Relaxed crystal structures

SrGdCoO4 (I4mm), relaxed in r2SCAN+U:
{"group": "I4mm", "cell": {"a": 3.759, "c": 12.005}, "sites": [["Sr", "2a", 0, 0, 0], ["Gd", "2a", 0, 0, 0.2801], ["Co", "2a", 0, 0, 0.6398], ["O", "2a", 0, 0, 0.4714], ["O", "2a", 0, 0, 0.8016], ["O", "4b", 0, 0.5, 0.1528]]}

LiCoO2 (Fd-3m), relaxed in HSE06:
{"group": "Fd-3m", "origin": 2, "cell": {"a": 7.949}, "sites": [["Li", "16c", 0, 0, 0], ["Co", "16d", 0.5, 0.5, 0.5], ["O", "32e", 0.2605, 0.2605, 0.2605]]}

LiCoMnO4 (P4122), relaxed in r2SCAN+U:
{"group": "P4_122", "cell": {"a": 5.676, "c": 8.056}, "sites": [["Li", "4c", 0.2466, 0.2466, 0.375], ["Co", "4a", 0, 0.25, 0], ["Mn", "4b", 0.5, 0.2463, 0], ["O", "8d", 0.9729, 0.2511, 0.2368], ["O", "8d", 0.5239, 0.2517, 0.2361]]}

Li2CoAlO4 (P4122), relaxed in r2SCAN+U:
{"group": "P4_122", "cell": {"a": 5.632, "c": 7.969}, "sites": [["Li", "4a", 0, 0.7554, 0], ["Li", "4b", 0.5, 0.7541, 0], ["Co", "4a", 0, 0.2526, 0], ["Al", "4b", 0.5, 0.2518, 0], ["O", "8d", 0.9774, 0.2527, 0.2408], ["O", "8d", 0.5167, 0.253, 0.2394]]}

LiNiCoO4 (P4122), relaxed in r2SCAN+U:
{"group": "P4_122", "cell": {"a": 5.62, "c": 7.946}, "sites": [["Li", "4c", 0.248, 0.248, 0.375], ["Co", "4a", 0, 0.2525, 0], ["Ni", "4b", 0.5, 0.2519, 0], ["O", "8d", 0.9692, 0.2541, 0.2382], ["O", "8d", 0.5239, 0.2536, 0.2344]]}

LiCoGeO4 (P4122), relaxed in r2SCAN+U:
{"group": "P4_122", "cell": {"a": 5.687, "c": 8.058}, "sites": [["Li", "4c", 0.2454, 0.2454, 0.375], ["Co", "4a", 0, 0.2503, 0], ["Ge", "4b", 0.5, 0.2452, 0], ["O", "8d", 0.9713, 0.2522, 0.2373], ["O", "8d", 0.5241, 0.2531, 0.2371]]}

La2CoPtO6 (P21/c), relaxed in r2SCAN+U:
{"group": "P2_1/n", "cell": {"a": 5.576, "b": 5.719, "c": 7.924, "beta": 89.99}, "sites": [["La", "4e", 0.9883, 0.0482, 0.2502], ["Co", "2c", 0, 0.5, 0], ["Pt", "2b", 0.5, 0, 0], ["O", "4e", 0.0882, 0.476, 0.2522], ["O", "4e", 0.7008, 0.2895, 0.0482], ["O", "4e", 0.2069, 0.2022, 0.9542]]}

Pb2CoTeO6 (C2/m), relaxed in r2SCAN:
{"group": "C2/m", "cell": {"a": 9.722, "b": 5.668, "c": 5.764, "beta": 125.88}, "sites": [["Pb", "4i", 0.2479, 0, 0.7406], ["Co", "2a", 0, 0, 0], ["Te", "2d", 0, 0.5, 0.5], ["O", "4i", 0.258, 0, 0.2019], ["O", "8j", 0.0324, 0.2581, 0.298]]}
